Relaxed structures: Fm-3m VN(100) on P-4m2 InGaP2(001) [zincblende (100)]

4 cells of VN(100) on 2 of InGaP2(001), with [01-1] along [110]; the film is strained by −2.8% and −2.8% in the plane and +1.8% along its normal. The learned potential PET-MAD placed the film on the substrate, for up to three pairs of terminations. DFT then relaxed up to 6 Å on each side of the interface, with the rest of the substrate held and the rest of the film rigid, and the same atoms of each slab alone.

The interface (8 Ga, 8 In, 24 N, 16 P and 24 V atoms), relaxed in r2SCAN+rVV10:
80
Lattice="3.9847 3.9847 0 -3.9847 3.9847 0 0 0 48" pbc="T T F"
Ga -1.991 5.976 7.195
P -1.991 3.791 7.282
P 1.992 4.178 7.281
In -0.001 3.982 8.922
In -0.001 7.968 8.92
P -0.002 1.989 10.481
P 0.003 5.975 10.481
Ga -1.992 1.992 11.777
Ga 1.992 1.992 11.777
P -1.992 3.985 13.084
P 1.992 3.985 13.084
In 0 0 14.632
In 0 3.985 14.632
P 0 1.992 16.18
P 0 5.977 16.18
Ga -1.992 1.992 17.487
Ga 1.992 1.992 17.487
P -1.992 3.985 18.793
P 1.992 3.985 18.793
In 0 0 20.341
In 0 3.985 20.341
P 0 1.992 21.889
P 0 5.977 21.889
Ga -1.992 1.992 23.196
Ga 1.992 1.992 23.196
P -1.991 3.975 24.501
P 1.993 3.995 24.5
In 0.001 0.004 26.059
In 0.002 3.989 26.059
P 0.205 1.997 27.623
P -0.197 5.981 27.624
Ga -1.988 1.998 28.115
N -1.988 2 30.123
N 1.997 2 30.131
N 0.005 0.007 30.164
N 0.005 3.992 30.166
V 0.117 1.999 30.302
V -0.107 5.985 30.303
V 1.997 3.926 30.427
V -1.987 4.058 30.426
V 0.006 0.007 32.204
V -1.984 2.002 32.187
V 1.997 2.002 32.215
V 0.006 3.997 32.206
N 0.004 2.001 32.386
N -1.987 3.992 32.375
N 1.998 3.996 32.376
N 0.007 5.986 32.388
N 0.006 0.008 34.414
N -1.99 2.001 34.397
N 1.995 2.001 34.405
N 0.006 3.992 34.414
V -0.01 1.993 34.6
V -1.985 3.988 34.615
V 1.998 3.988 34.615
V 0.007 5.98 34.601
V 0.007 0.015 36.558
V -1.986 2.007 36.558
N 0.007 2.007 36.558
V 1.999 2.007 36.558
N -1.986 4 36.558
V 0.007 4 36.558
N 1.999 4 36.558
N 0.007 5.992 36.558
N 0.009 0.01 38.609
N -1.983 2.002 38.609
N 2.002 2.002 38.609
N 0.009 3.995 38.609
V 0.008 2.002 38.769
V -1.984 3.994 38.769
V 2 3.994 38.769
V 0.008 5.987 38.769
V 0.004 0.017 40.572
V -1.988 2.009 40.572
V 1.996 2.009 40.572
V 0.004 4.002 40.572
N 0.007 2.01 40.851
N -1.985 4.002 40.851
N 2 4.002 40.851
N 0.007 5.995 40.851

The strained slab of Fm-3m VN(100) alone (24 N and 24 V atoms), relaxed in r2SCAN+rVV10:
48
Lattice="3.9847 3.9847 0 -3.9847 3.9847 0 0 0 24" pbc="T T F"
N -0.034 3.85 6.604
N -2.027 5.842 6.605
N 1.958 5.842 6.604
N -0.034 7.834 6.605
V -0.035 1.857 6.911
V -2.026 3.849 6.911
V 1.958 3.849 6.911
V -0.034 5.841 6.911
V -0.038 3.853 8.723
V -2.022 5.846 8.723
V 1.962 5.846 8.723
V -0.038 7.837 8.723
N -0.032 1.861 8.871
N -2.028 3.854 8.871
N 1.956 3.854 8.871
N -0.032 5.845 8.871
N -0.033 3.851 10.895
N -2.027 5.844 10.895
N 1.958 5.844 10.895
N -0.033 7.835 10.895
V -0.036 1.858 11.079
V -2.024 3.852 11.079
V 1.96 3.853 11.079
V -0.036 5.843 11.079
N -0.034 1.862 13.034
N -2.027 3.854 13.034
V -0.034 3.854 13.034
N 1.958 3.854 13.034
V -2.027 5.847 13.034
N -0.034 5.847 13.034
V 1.958 5.847 13.034
V -0.034 7.839 13.034
N -0.032 3.849 15.085
N -2.024 5.841 15.085
N 1.961 5.841 15.085
N -0.032 7.834 15.085
V -0.033 1.856 15.245
V -2.025 3.849 15.245
V 1.959 3.849 15.245
V -0.033 5.841 15.245
V -0.037 3.856 17.048
V -2.029 5.848 17.048
V 1.955 5.848 17.048
V -0.037 7.841 17.048
N -0.034 1.865 17.327
N -2.026 3.857 17.327
N 1.959 3.857 17.327
N -0.033 5.849 17.327

The interface (8 Ga, 8 In, 24 N, 16 P and 24 V atoms), relaxed in r2SCAN+rVV10:
80
Lattice="3.9847 3.9847 0 -3.9847 3.9847 0 0 0 48" pbc="T T F"
In -0.005 0.008 7.205
P -0.003 2.363 7.542
P -0.003 5.621 7.542
Ga 1.988 1.993 8.934
Ga 1.987 5.978 8.933
P -2.006 3.985 10.265
P 2.007 3.985 10.266
In 0 0 11.812
In 0 3.985 11.812
P 0 1.992 13.361
P 0 5.977 13.361
Ga -1.992 1.992 14.667
Ga 1.992 1.992 14.667
P -1.992 3.985 15.973
P 1.992 3.985 15.973
In 0 0 17.522
In 0 3.985 17.522
P 0 1.992 19.07
P 0 5.977 19.07
Ga -1.992 1.992 20.376
Ga 1.992 1.992 20.376
P -1.992 3.985 21.683
P 1.992 3.985 21.683
In 0 0 23.231
In 0 3.985 23.231
P 0.002 2.014 24.782
P 0.002 5.957 24.782
Ga -1.991 1.994 26.116
Ga 1.995 1.994 26.116
P -2.365 3.988 27.464
P 2.369 3.988 27.465
In 0.002 3.982 27.885
N 0.004 0.009 30.087
N -1.987 2.001 30.124
N 1.997 2.001 30.117
N 0.004 3.994 30.155
V -2.104 3.996 30.271
V 2.112 3.991 30.269
V 0.004 1.941 30.399
V 0.005 6.045 30.398
V 0.005 0.011 32.175
V -1.987 2.005 32.176
V 1.997 2.002 32.171
V 0.008 3.995 32.181
N 0.005 2.003 32.346
N -1.989 3.996 32.346
N 1.998 3.995 32.345
N 0.005 5.988 32.345
N 0.002 0.01 34.37
N -1.987 2.001 34.379
N 1.998 2.002 34.378
N 0.002 3.995 34.377
V 0.006 1.993 34.585
V -1.987 3.988 34.573
V 1.983 3.988 34.572
V 0.006 5.985 34.585
V 0.006 0.017 36.527
V -1.986 2.009 36.527
N 0.006 2.009 36.527
V 1.999 2.009 36.527
N -1.986 4.001 36.527
V 0.006 4.001 36.527
N 1.999 4.001 36.527
N 0.006 5.994 36.527
N 0.009 0.011 38.579
N -1.983 2.004 38.579
N 2.001 2.004 38.579
N 0.009 3.996 38.579
V 0.008 2.003 38.738
V -1.985 3.996 38.738
V 2 3.996 38.738
V 0.008 5.988 38.738
V 0.004 0.018 40.541
V -1.989 2.011 40.541
V 1.996 2.011 40.541
V 0.004 4.003 40.541
N 0.007 2.012 40.82
N -1.985 4.004 40.82
N 1.999 4.004 40.82
N 0.007 5.996 40.82
